Relaxed crystal structures

LiMg2B (P-3m1), relaxed in r2SCAN:
{"group": "P-3m1", "cell": {"a": 3.113, "c": 16.167}, "sites": [["B", "2d", "1/3", "2/3", 0.0003], ["Mg", "2c", 0, 0, 0.1039], ["Li", "2d", "1/3", "2/3", 0.2613], ["Mg", "2d", "1/3", "2/3", 0.5819]]}

Mg3TiCu2 (P4/nmm), relaxed in r2SCAN:
{"group": "P4/nmm", "origin": 2, "cell": {"a": 3.088, "c": 21.305}, "sites": [["Ti", "2c", 0.25, 0.25, 0.0412], ["Cu", "2c", 0.25, 0.25, 0.8885], ["Mg", "2c", 0.25, 0.25, 0.1889], ["Mg", "2c", 0.25, 0.25, 0.7013], ["Cu", "2c", 0.25, 0.25, 0.3732], ["Mg", "2c", 0.25, 0.25, 0.5541]]}

Mg3ZrCu2 (P4/nmm), relaxed in r2SCAN:
{"group": "P4/nmm", "origin": 2, "cell": {"a": 3.177, "c": 21.48}, "sites": [["Zr", "2c", 0.25, 0.25, 0.0515], ["Cu", "2c", 0.25, 0.25, 0.8679], ["Mg", "2c", 0.25, 0.25, 0.2038], ["Mg", "2c", 0.25, 0.25, 0.6925], ["Cu", "2c", 0.25, 0.25, 0.3791], ["Mg", "2c", 0.25, 0.25, 0.5511]]}

Mg3Cu2Si (P-3m1), relaxed in r2SCAN:
{"group": "P-3m1", "cell": {"a": 4.451, "c": 5.595}, "sites": [["Si", "1a", 0, 0, 0], ["Mg", "2d", "1/3", "2/3", 0.1723], ["Cu", "2d", "1/3", "2/3", 0.645], ["Mg", "1b", 0, 0, 0.5]]}

ScMg2Cu (P4/nmm), relaxed in r2SCAN:
{"group": "P4/nmm", "origin": 2, "cell": {"a": 4.667, "c": 7.034}, "sites": [["Cu", "2a", 0.75, 0.25, 0], ["Mg", "2b", 0.75, 0.25, 0.5], ["Sc", "2c", 0.25, 0.25, 0.2018], ["Mg", "2c", 0.25, 0.25, 0.7771]]}

LiScMg2 (Fm-3m), relaxed in r2SCAN:
{"group": "Fm-3m", "cell": {"a": 7.069}, "sites": [["Sc", "4a", 0, 0, 0], ["Li", "4b", 0.5, 0.5, 0.5], ["Mg", "8c", 0.25, 0.25, 0.25]]}
